Relaxed structures from a DFT study of these cases:
- Ti on Ga's site with added H near the interface of amorphous HfO2 on amorphous InGa3Zn2O8
- Ti on Ga's site near the interface of amorphous HfO2 on amorphous InGa3Zn2O8

They can include metastable forms and reference structures, such as a clean host or a free molecule. Learned potentials proposed many of the starting structures, and made any amorphous part.

A periodic cell (Ga29HHf40In10O160TiZn20, charge +2), relaxed in HSE06:
261
Lattice="11 0 0 0 11 0 0 0 25.96" pbc="T T T"
O 6.325 8.406 0.013
Ga 0.908 4.917 0.13
O 0.687 1.458 0.506
Ga 1.843 9.411 0.574
O 4.415 10.949 0.65
O 4.562 5.758 0.764
O 10.338 5.887 0.92
O 0.487 8.174 0.878
O 3.458 8.467 0.909
Zn 4.889 1.851 0.959
In 9.786 2.429 1.089
O 7.811 9.932 1.315
O 1.88 5.605 1.598
O 7.256 5.84 1.727
Zn 7.388 0.814 1.759
Zn 7.163 7.953 1.785
In 9.853 9.774 1.897
Zn 5.751 4.575 2.038
O 1.086 10.405 1.972
O 3.259 1.974 2.116
Ga 4.581 9.769 2.1
Ga 1.483 1.319 2.225
O 6.272 2.624 2.152
Zn 2.724 3.858 2.294
Ga 0.531 6.809 2.265
In 3.508 6.803 2.444
O 9.097 7.743 2.419
O 9.419 0.859 2.507
O 8.98 3.71 2.51
O 0.897 3.136 2.635
Ga 8.982 5.592 2.565
O 5.315 8.081 2.823
O 5.869 0.034 3.001
O 1.749 7.86 3.175
O 4.151 4.78 3.312
O 3.406 10.177 3.465
Zn 7.606 2.941 3.593
O 10.695 5.769 3.555
Zn 4.154 1.028 3.671
Ga 1.564 9.672 3.724
O 10.323 9.613 4.046
O 1.2 0.713 4.106
Ga 0.397 4.15 4.11
O 8.288 5.991 4.339
Ga 6.797 10.593 4.506
In 10.114 0.773 4.555
In 9.123 7.895 4.581
O 3.667 6.901 4.722
Ga 5.548 7.807 4.678
O 7.164 8.829 4.718
O 8.072 0.881 5.013
O 10.375 2.946 5.088
O 6.723 3.548 5.134
Ga 3.652 5.032 5.11
O 3.707 1.977 5.229
O 1.828 4.694 5.233
Ga 7.36 5.166 5.645
O 1.676 9.316 5.583
O 5.952 6.336 5.692
Ga 2.838 7.996 5.945
O 5.861 0.194 5.982
In 1.986 1.127 5.998
Zn 5.164 2.807 6.128
O 4.619 8.65 6.293
O 10.813 0.237 6.622
O 9.83 7.74 6.55
Zn 0.053 9.228 6.68
Ga 7.444 1.025 6.801
O 4.168 4.435 6.815
Ga 10.516 3.237 6.891
Ga 4.75 10.306 7.115
Zn 1.637 5.23 7.177
O 1.204 2.554 7.289
O 8.122 5.165 7.346
O 10.761 4.955 7.446
O 2.153 7.162 7.421
Zn 5.627 7.178 7.367
O 3.032 10.929 7.417
O 9.132 2.237 7.632
O 6.354 2.271 7.597
Ga 9.543 6.356 7.758
O 8.246 10.671 7.834
Ga 9.864 0.522 8.226
O 7.162 7.635 8.389
In 7.732 3.553 8.683
Ga 4.32 4.481 8.736
O 0.398 9.626 8.697
O 5.701 10.389 8.665
O 4.554 6.495 8.829
Zn 1.982 2.21 8.944
Ga 7.323 9.369 8.945
Ga 2.188 10.137 8.875
O 2.485 5.135 9.193
Ga 2.827 7.148 9.18
Zn 5.511 1.37 9.262
O 3.893 2.668 9.254
O 9.985 6.849 9.507
O 3.431 8.955 9.503
O 6.057 4.521 9.612
Ga 10.535 8.587 10.017
O 2.146 0.522 10.05
O 9.899 0.85 10.054
O 7.218 1.947 10.079
In 6.258 6.602 10.137
O 8.781 9.283 10.211
O 0.934 2.796 10.519
O 8.852 4.185 10.465
O 1.397 7.557 10.47
H 0.975 6.67 10.672
O 6.277 8.797 10.668
Ga 1.792 4.383 10.756
Ga 4.664 9.73 10.78
O 4.959 0.538 11.011
Ga 8.291 0.811 11.021
Zn 0.573 0.372 11.1
O 0.421 5.387 11.325
Ti 9.501 5.778 11.277
O 8.007 6.77 11.302
In 3.445 1.837 11.364
Zn 7.142 3.424 11.521
O 3.3 3.908 11.704
O 0.086 9.485 11.736
O 5.037 6.52 11.838
Ga 7.816 8.676 11.796
In 10.222 2.946 11.899
O 7.901 10.55 12.321
O 4.122 9.184 12.443
O 8.232 2.032 12.518
Ga 4.508 4.973 12.545
Ga 1.049 8.086 12.579
O 10.81 1.082 12.714
O 10.408 7.136 12.776
O 5.919 3.825 12.882
O 9.492 4.711 12.881
O 2.589 0.95 12.989
O 2.123 6.553 12.989
O 0.901 3.541 13.226
Zn 5.483 7.938 13.15
Zn 9.863 10.433 13.156
O 7.414 8.083 13.503
Hf 0.396 5.447 13.61
Zn 3.217 10.219 13.7
Hf 7.213 0.859 14.112
Hf 1.236 1.806 14.221
O 1.755 8.697 14.264
O 4.283 5.239 14.417
Zn 8.359 6.756 14.566
O 5.424 1.918 14.821
Hf 3.074 6.96 14.785
O 8.747 10.698 14.756
Hf 5.734 3.935 14.994
O 4.837 7.934 15.002
O 10.503 2.469 15.217
O 7.432 4.97 15.171
O 6.052 10.524 15.235
O 0.45 0.106 15.255
O 1.627 5.6 15.303
O 10.086 5.713 15.303
O 8.026 2.146 15.402
O 2.447 2.571 15.594
O 3.084 10.62 15.576
Hf 9.154 3.947 15.809
Hf 9.697 0.855 16.084
Hf 4.65 0.656 16.291
Hf 1.321 9.546 16.268
O 7.817 7.54 16.355
Hf 6.156 8.776 16.389
O 2.506 7.682 16.65
O 10.835 7.99 16.686
O 5.572 4.077 17.011
Hf 0.665 6.142 16.988
O 0.056 4.029 17.085
Hf 1.945 3.1 17.381
O 10.227 10.35 17.465
O 6.078 1.25 17.645
O 8.485 4.4 17.601
O 5.405 7.282 17.631
O 4.864 9.869 17.634
Hf 6.845 5.761 17.815
Hf 9.109 8.454 17.797
O 7.498 9.712 17.828
O 3.603 1.909 17.901
O 9.488 1.865 17.873
O 2.243 5.012 18.001
O 2.187 10.03 17.971
Hf 3.594 8.19 18.427
O 1.074 1.663 18.496
Hf 5.396 2.9 18.773
O 8.213 6.88 18.824
Hf 10.075 3.672 18.912
O 10.761 5.795 18.878
O 1.65 7.631 19.1
Hf 6.56 0.043 19.248
Hf 10.217 0.456 19.2
Hf 2.774 0.476 19.353
O 6.104 4.873 19.41
O 10.116 8.463 19.573
O 3.812 6.533 19.688
O 7.012 2.173 19.817
Hf 1.792 5.729 19.927
O 4.746 0.97 19.982
O 3.465 9.512 20.071
O 8.479 10.842 20.087
O 0.823 3.886 20.201
O 8.877 4.537 20.239
O 0.857 10.81 20.231
O 9.988 2.099 20.428
O 4.295 3.467 20.408
Hf 9.476 6.505 20.479
Hf 0.906 8.808 20.598
O 6.242 9.801 20.911
O 2.449 1.637 21.101
Hf 4.755 5.38 21.148
Hf 7.638 3.329 21.343
O 0.412 6.799 21.317
O 8.136 7.719 21.391
Hf 0.649 2.322 21.531
O 2.678 5.601 21.742
Hf 8.157 9.672 21.815
Hf 4.463 9.088 21.862
Hf 4.292 2.044 21.988
O 6.645 4.957 21.98
O 5.337 7.215 22.018
O 10.32 9.482 21.968
O 2.357 8.46 22.092
O 4.313 0.001 22.532
O 6.289 2.185 22.524
O 9.127 5.677 22.48
O 8.773 2.81 22.928
O 4.274 3.993 22.881
Hf 7.257 6.714 22.968
O 0.566 3.488 23.133
Hf 1.716 6.807 23.08
O 0.482 0.973 23.254
O 7.184 8.771 23.466
O 8.716 10.793 23.488
Hf 10.71 10.191 23.766
Hf 9.734 4.365 23.853
O 3.23 1.75 24.031
O 0.459 8.268 24.006
O 4.281 8.947 24.029
Hf 7.174 2.217 24.423
O 3.16 6.359 24.415
O 0.351 5.829 24.466
O 5.834 5.98 24.493
Hf 3.997 10.892 24.564
O 6.146 0.345 24.696
Hf 1.343 2.179 24.712
O 8.506 6.703 24.734
Hf 4.208 4.495 24.76
O 8.095 3.975 25.019
O 1.964 10.425 25.019
Hf 7.549 9.953 25.145
O 5.494 3.031 25.4
Hf 10.251 7.4 25.378
Hf 4.67 7.483 25.375
O 10.736 3.525 25.538
O 2.396 3.841 25.524
O 9.643 9.436 25.46
Zn 7.304 5.531 25.81
O 8.268 1.325 25.923

A periodic cell (Ga29HHf40In10O160TiZn20, charge +2), relaxed in HSE06:
261
Lattice="11 0 0 0 11 0 0 0 25.96" pbc="T T T"
O 6.309 8.418 0.001
Ga 0.899 4.921 0.126
O 0.673 1.468 0.505
Ga 1.833 9.42 0.57
O 4.404 10.966 0.647
O 4.547 5.769 0.774
O 10.322 5.894 0.914
O 0.477 8.182 0.868
O 3.448 8.482 0.908
Zn 4.868 1.869 0.953
In 9.762 2.434 1.067
O 7.786 9.954 1.302
O 1.868 5.616 1.591
Zn 7.356 0.828 1.74
O 7.236 5.847 1.721
Zn 7.139 7.968 1.766
In 9.838 9.801 1.871
O 1.08 10.419 1.963
O 3.25 1.997 2.121
O 6.268 2.644 2.12
Zn 5.725 4.59 2.051
Ga 4.565 9.794 2.103
Ga 1.475 1.334 2.22
Ga 0.527 6.824 2.248
Zn 2.717 3.88 2.313
O 9.068 7.769 2.381
O 9.395 0.879 2.496
O 8.988 3.719 2.505
Ga 8.963 5.602 2.541
In 3.494 6.823 2.458
O 0.887 3.157 2.623
O 5.299 8.105 2.819
O 5.85 0.066 3.014
O 1.739 7.874 3.166
O 4.121 4.821 3.34
O 10.667 5.808 3.539
O 3.391 10.193 3.469
Zn 7.607 2.923 3.565
Zn 4.125 1.047 3.691
Ga 1.544 9.685 3.718
O 10.333 9.632 4.015
O 1.192 0.745 4.095
Ga 0.341 4.169 4.067
O 8.274 5.992 4.32
In 10.115 0.806 4.538
In 9.102 7.918 4.521
Ga 6.795 10.638 4.513
Ga 5.542 7.852 4.672
O 7.161 8.87 4.699
O 3.649 6.951 4.76
O 8.082 0.915 5.016
O 10.34 2.996 5.086
O 6.658 3.529 5.065
Ga 3.622 5.078 5.148
O 3.672 2.004 5.243
O 1.767 4.792 5.191
Ga 7.295 5.134 5.572
O 1.677 9.346 5.581
O 5.963 6.381 5.663
O 5.888 0.233 6.006
In 1.957 1.145 6.016
Ga 2.891 8.088 5.993
Zn 5.144 2.81 6.154
O 4.673 8.685 6.314
O 9.825 7.772 6.472
O 10.825 0.275 6.588
Zn 0.031 9.271 6.65
Ga 7.489 1.058 6.822
O 4.21 4.478 6.806
Ga 10.48 3.323 6.891
Zn 1.27 5.645 6.868
Ga 4.793 10.338 7.149
O 1.134 2.578 7.287
O 7.979 5.124 7.307
O 10.58 5.073 7.442
Zn 5.737 7.18 7.367
O 3.066 10.949 7.403
O 2.144 7.252 7.462
O 6.368 2.287 7.607
O 9.138 2.264 7.65
Ga 9.142 6.546 7.687
O 8.32 10.695 7.834
Ga 9.937 0.553 8.242
O 7.442 7.602 8.241
In 7.733 3.56 8.734
Ga 4.289 4.561 8.724
O 0.392 9.703 8.652
O 5.791 10.363 8.674
O 4.615 6.6 8.799
Zn 1.969 2.342 8.919
Ga 7.449 9.351 8.901
Ga 2.204 10.166 8.857
O 3.878 2.745 9.21
Zn 5.499 1.455 9.262
H 10.847 6.269 9.309
Ga 2.813 7.208 9.274
O 2.588 5.301 9.419
O 10.074 6.846 9.372
O 3.49 9.006 9.453
O 6.038 4.541 9.615
O 2.063 0.556 9.993
O 9.94 0.911 10.08
O 7.225 1.951 10.098
Ga 10.706 8.627 10.054
In 6.222 6.568 10.191
O 8.908 9.187 10.159
O 1.375 7.75 10.505
O 6.369 8.746 10.548
O 1.197 2.86 10.623
O 8.863 4.111 10.577
Ga 4.776 9.772 10.675
O 4.883 0.597 10.922
Ga 1.903 4.549 10.948
Ga 8.321 0.834 11.046
Zn 0.607 0.295 11.18
O 8.037 6.729 11.201
In 3.315 1.852 11.31
O 0.259 5.178 11.371
Zn 7.192 3.395 11.577
Ti 9.474 5.712 11.591
Ga 7.899 8.641 11.727
In 10.347 2.967 11.785
O 3.384 3.89 11.83
O 5.028 6.54 11.894
O 0.047 9.487 11.857
O 7.921 10.495 12.255
Ga 1.106 7.953 12.42
O 4.309 9.256 12.379
O 8.168 1.969 12.575
Ga 4.596 4.965 12.609
O 10.755 1.124 12.704
O 10.421 7.044 12.79
O 2.496 0.87 12.926
O 2.119 6.373 12.948
O 6.068 3.92 12.97
O 9.403 4.661 13.094
Zn 5.561 7.988 13.161
Zn 9.843 10.425 13.192
O 0.892 3.506 13.297
O 7.499 8.034 13.432
Zn 3.234 10.169 13.597
Hf 0.415 5.385 13.718
Hf 7.18 0.891 14.107
O 1.844 8.594 14.14
Hf 1.207 1.728 14.232
O 4.316 5.204 14.475
Zn 8.372 6.775 14.624
O 5.391 1.917 14.814
Hf 3.106 6.919 14.754
O 8.686 10.723 14.757
Hf 5.776 3.92 15.049
O 4.853 7.916 14.98
O 0.38 0.025 15.229
O 6.012 10.519 15.238
O 10.507 2.432 15.271
O 7.981 2.203 15.405
O 7.408 5.056 15.374
O 1.655 5.585 15.351
O 10.107 5.738 15.38
O 3.067 10.597 15.483
O 2.442 2.488 15.592
Hf 9.17 3.95 15.843
Hf 9.648 0.844 16.101
Hf 1.386 9.508 16.188
Hf 4.606 0.652 16.272
O 7.836 7.625 16.332
Hf 6.13 8.788 16.403
O 2.537 7.672 16.613
O 10.857 8.023 16.691
O 5.529 4.041 17.044
Hf 0.679 6.176 17.032
O 0.054 4.036 17.092
Hf 1.926 3.091 17.361
O 10.104 10.367 17.495
O 6.034 1.22 17.641
O 8.497 4.369 17.642
O 5.405 7.258 17.62
O 4.791 9.844 17.606
Hf 6.852 5.728 17.79
Hf 9.092 8.475 17.794
O 3.571 1.892 17.904
O 9.467 1.877 17.882
O 7.434 9.693 17.876
O 2.138 10.047 17.918
O 2.247 4.988 18.019
Hf 3.594 8.164 18.414
O 1.043 1.684 18.504
Hf 5.366 2.881 18.782
O 8.214 6.863 18.794
Hf 10.08 3.666 18.925
O 10.761 5.783 18.887
O 1.637 7.599 19.052
Hf 10.193 0.464 19.208
Hf 6.544 0.047 19.267
Hf 2.746 0.468 19.34
O 6.11 4.849 19.407
O 10.11 8.446 19.57
O 3.811 6.533 19.692
O 6.994 2.157 19.81
Hf 1.791 5.71 19.938
O 4.718 0.962 19.986
O 3.42 9.496 20.049
O 8.463 10.846 20.1
O 0.818 3.887 20.229
O 0.842 10.796 20.21
O 8.882 4.534 20.258
O 9.969 2.101 20.444
O 4.27 3.467 20.41
Hf 9.464 6.507 20.473
Hf 0.904 8.796 20.57
O 6.22 9.798 20.915
O 2.428 1.625 21.094
Hf 4.756 5.376 21.145
Hf 7.621 3.327 21.328
O 0.411 6.797 21.306
O 8.111 7.715 21.373
Hf 0.635 2.319 21.539
O 2.678 5.607 21.75
Hf 8.146 9.665 21.81
Hf 4.438 9.082 21.856
Hf 4.269 2.039 21.985
O 6.64 4.957 21.982
O 5.324 7.216 22.018
O 10.314 9.477 21.955
O 2.34 8.46 22.084
O 6.27 2.183 22.511
O 9.124 5.701 22.488
O 4.288 10.995 22.524
O 8.75 2.822 22.921
O 4.265 3.993 22.877
Hf 7.247 6.719 22.968
O 0.553 3.49 23.137
Hf 1.7 6.81 23.078
O 0.469 0.974 23.254
O 7.179 8.771 23.463
O 8.709 10.79 23.477
Hf 9.72 4.371 23.848
Hf 10.7 10.189 23.753
O 3.216 1.75 24.021
O 0.444 8.27 24.002
O 4.267 8.946 24.022
Hf 7.152 2.227 24.41
O 3.142 6.366 24.418
O 0.336 5.833 24.465
O 5.816 5.983 24.492
Hf 3.985 10.892 24.557
O 6.131 0.35 24.681
Hf 1.332 2.183 24.711
O 8.485 6.711 24.741
Hf 4.194 4.502 24.752
O 8.085 3.978 25.02
O 1.953 10.43 25.013
Hf 7.537 9.964 25.136
O 5.476 3.038 25.386
Hf 10.233 7.405 25.376
Hf 4.652 7.488 25.379
O 10.724 3.533 25.532
O 2.384 3.845 25.516
O 9.633 9.448 25.46
Zn 7.282 5.529 25.806
O 8.252 1.327 25.902

A periodic cell (Ga29HHf40In10O160TiZn20, charge +1, net moment 1 μB), relaxed in HSE06:
261
Lattice="11 0 0 0 11 0 0 0 25.96" pbc="T T T"
Ga 0.94 4.897 0.139
O 0.686 1.425 0.48
Ga 1.873 9.363 0.564
O 4.436 10.931 0.638
O 4.592 5.74 0.763
O 0.595 8.062 0.819
O 10.347 5.854 0.927
O 3.505 8.447 0.904
Zn 4.886 1.839 0.951
In 9.769 2.419 1.062
O 7.79 9.922 1.325
O 1.898 5.568 1.622
O 7.275 5.825 1.723
Zn 7.372 0.81 1.752
Zn 7.178 7.932 1.79
In 9.837 9.782 1.891
O 1.06 10.357 1.942
Zn 5.767 4.557 2.05
O 3.252 1.944 2.106
O 6.277 2.604 2.149
Ga 4.589 9.758 2.096
Ga 1.468 1.295 2.2
Zn 2.733 3.826 2.314
Ga 0.537 6.779 2.265
In 3.518 6.788 2.432
O 9.129 7.746 2.399
O 9.416 0.855 2.493
O 8.97 3.675 2.517
O 0.892 3.114 2.621
Ga 8.986 5.554 2.567
O 5.327 8.072 2.821
O 5.852 0.029 3
O 1.742 7.846 3.174
O 4.16 4.764 3.312
O 3.39 10.165 3.442
Zn 7.606 2.893 3.623
O 10.684 5.746 3.554
Zn 4.135 1.013 3.68
Ga 1.549 9.663 3.708
O 10.298 9.619 4.042
O 1.189 0.7 4.078
Ga 0.389 4.126 4.096
O 8.268 5.988 4.329
In 10.098 0.771 4.542
Ga 6.789 10.608 4.505
In 9.11 7.891 4.566
O 3.658 6.897 4.704
Ga 5.545 7.819 4.677
O 7.161 8.845 4.712
O 8.043 0.931 4.982
O 10.356 2.933 5.074
O 6.678 3.565 5.117
Ga 3.637 5.033 5.101
O 3.676 1.989 5.222
O 1.816 4.68 5.207
Ga 7.338 5.168 5.648
O 1.65 9.314 5.562
O 5.938 6.349 5.693
Ga 2.814 7.994 5.915
O 5.834 0.23 5.953
In 1.946 1.152 5.99
Zn 5.127 2.828 6.141
O 4.589 8.671 6.259
O 9.809 7.74 6.528
O 10.792 0.25 6.592
Zn 0.027 9.231 6.655
Ga 7.421 1.073 6.794
O 4.115 4.458 6.821
Ga 10.461 3.242 6.88
Ga 4.711 10.336 7.077
Zn 1.611 5.223 7.159
O 1.157 2.574 7.281
O 8.097 5.154 7.348
O 10.73 4.962 7.405
O 2.118 7.16 7.382
Zn 5.556 7.182 7.362
O 2.988 10.94 7.391
O 9.088 2.234 7.623
O 6.325 2.306 7.598
Ga 9.51 6.357 7.746
O 8.216 10.68 7.78
Ga 9.838 0.499 8.211
O 7.092 7.666 8.362
O 5.665 10.439 8.612
In 7.71 3.569 8.745
O 0.332 9.673 8.673
Ga 4.261 4.511 8.756
O 4.479 6.524 8.827
Ga 7.263 9.403 8.906
Ga 2.133 10.18 8.861
Zn 1.893 2.29 8.966
O 3.827 2.699 9.236
O 2.404 5.166 9.218
Ga 2.746 7.17 9.162
Zn 5.443 1.393 9.251
O 9.902 6.867 9.473
O 3.356 8.985 9.501
O 6.003 4.565 9.592
O 2.052 0.565 10.029
O 9.855 0.864 10.031
Ga 10.476 8.579 9.972
O 7.13 1.965 10.096
In 6.206 6.641 10.121
O 8.729 9.316 10.161
O 1.298 7.582 10.386
O 0.907 2.859 10.569
O 8.79 4.11 10.571
H 0.887 6.725 10.647
O 6.199 8.863 10.62
Ga 1.72 4.467 10.823
Ga 4.576 9.751 10.796
O 4.837 0.562 10.971
Ga 8.255 0.874 11.005
Zn 0.5 0.402 11.098
In 3.353 1.893 11.348
O 7.875 6.844 11.343
Ti 9.413 5.861 11.359
O 0.326 5.413 11.483
Zn 7.14 3.46 11.583
O 3.285 3.977 11.675
Ga 7.738 8.747 11.737
O 10.995 9.471 11.749
O 4.982 6.57 11.83
In 10.18 3.015 12.002
O 7.866 10.602 12.284
O 8.201 2.036 12.549
Ga 4.513 5.005 12.533
O 4.093 9.214 12.476
O 10.812 1.121 12.731
Ga 0.899 8.174 12.75
O 5.887 3.838 12.923
O 2.575 1.003 13.011
O 2.015 6.676 13.006
O 10.292 7.217 13.116
Zn 5.486 7.959 13.144
Zn 9.789 10.512 13.118
O 0.973 3.571 13.254
O 9.455 4.604 13.272
O 7.381 8.258 13.484
Hf 0.412 5.437 13.714
Zn 3.213 10.283 13.721
Hf 7.189 0.868 14.117
Hf 1.257 1.855 14.28
O 1.719 8.797 14.331
O 4.213 5.286 14.385
Zn 8.76 7.267 14.448
O 5.395 1.886 14.832
Hf 3.069 7.041 14.773
O 8.763 10.73 14.758
Hf 5.569 3.928 15.036
O 4.848 7.956 14.988
O 10.453 2.543 15.172
O 6.078 10.51 15.244
O 0.469 0.203 15.336
O 1.708 5.619 15.313
O 7.997 2.15 15.395
O 7.203 5.008 15.369
Hf 9.037 4.06 15.494
O 10.199 5.747 15.465
O 2.479 2.627 15.639
O 3.08 10.665 15.598
Hf 9.684 0.935 16.085
O 7.999 7.7 16.204
Hf 4.682 0.606 16.329
Hf 6.224 8.742 16.344
Hf 1.305 9.601 16.323
O 2.551 7.71 16.654
O 10.905 8.011 16.71
O 5.425 3.961 17.041
Hf 0.712 6.126 16.995
O 0.227 3.971 17.127
O 8.585 4.352 17.449
Hf 2.04 3.11 17.461
O 5.515 7.207 17.546
O 10.259 10.359 17.466
O 4.882 9.787 17.585
O 6.128 1.184 17.685
Hf 6.906 5.637 17.706
Hf 9.15 8.464 17.783
O 3.644 1.807 17.936
O 9.498 1.816 17.916
O 7.51 9.678 17.88
O 2.346 5.038 18.023
O 2.225 10.021 18.01
Hf 3.666 8.165 18.398
O 1.113 1.646 18.558
O 8.259 6.828 18.708
Hf 5.432 2.834 18.8
Hf 10.099 3.637 18.8
O 10.818 5.785 18.86
O 1.719 7.622 19.121
Hf 10.284 0.442 19.217
Hf 6.642 0.021 19.299
O 6.168 4.795 19.343
Hf 2.814 0.441 19.393
O 10.149 8.426 19.579
O 3.906 6.533 19.68
O 7.078 2.124 19.841
Hf 1.843 5.716 19.92
O 4.801 0.952 20.031
O 8.881 4.508 20.123
O 3.566 9.482 20.063
O 8.552 10.808 20.123
O 0.872 3.884 20.181
O 0.906 10.764 20.261
O 10.007 2.099 20.447
O 4.306 3.449 20.397
Hf 9.504 6.455 20.406
Hf 0.927 8.766 20.605
O 6.309 9.779 20.963
O 2.478 1.626 21.128
Hf 4.813 5.351 21.104
Hf 7.749 3.297 21.329
O 0.438 6.761 21.317
O 8.177 7.669 21.358
Hf 0.681 2.358 21.516
O 2.74 5.594 21.73
Hf 8.229 9.619 21.832
O 6.686 4.908 21.936
Hf 4.51 9.053 21.854
Hf 4.336 2.017 21.983
O 5.399 7.181 22.02
O 10.363 9.454 21.991
O 2.397 8.431 22.092
O 9.153 5.569 22.384
O 6.336 2.166 22.511
O 4.323 10.968 22.528
O 4.311 3.963 22.872
Hf 7.308 6.65 22.924
O 8.801 2.796 22.976
O 0.578 3.493 23.14
Hf 1.751 6.776 23.067
O 0.51 0.96 23.255
O 7.314 8.687 23.5
O 8.763 10.761 23.511
Hf 10.759 10.176 23.783
Hf 9.725 4.394 23.895
O 3.25 1.724 24.046
O 0.474 8.235 23.994
O 4.341 8.917 24.028
Hf 7.197 2.179 24.407
O 3.204 6.336 24.404
O 0.399 5.807 24.476
O 5.881 5.935 24.483
Hf 4.011 10.862 24.553
O 6.165 0.301 24.668
Hf 1.355 2.179 24.696
Hf 4.236 4.463 24.744
O 8.619 6.488 24.662
O 1.981 10.366 25.003
O 8.123 3.895 25.092
Hf 7.58 9.938 25.153
O 5.512 2.996 25.39
Hf 4.721 7.447 25.363
Hf 10.286 7.37 25.375
O 10.763 3.513 25.546
O 2.424 3.827 25.523
O 9.677 9.393 25.502
Zn 7.32 5.481 25.811
O 8.277 1.254 25.912
O 6.397 8.342 25.954
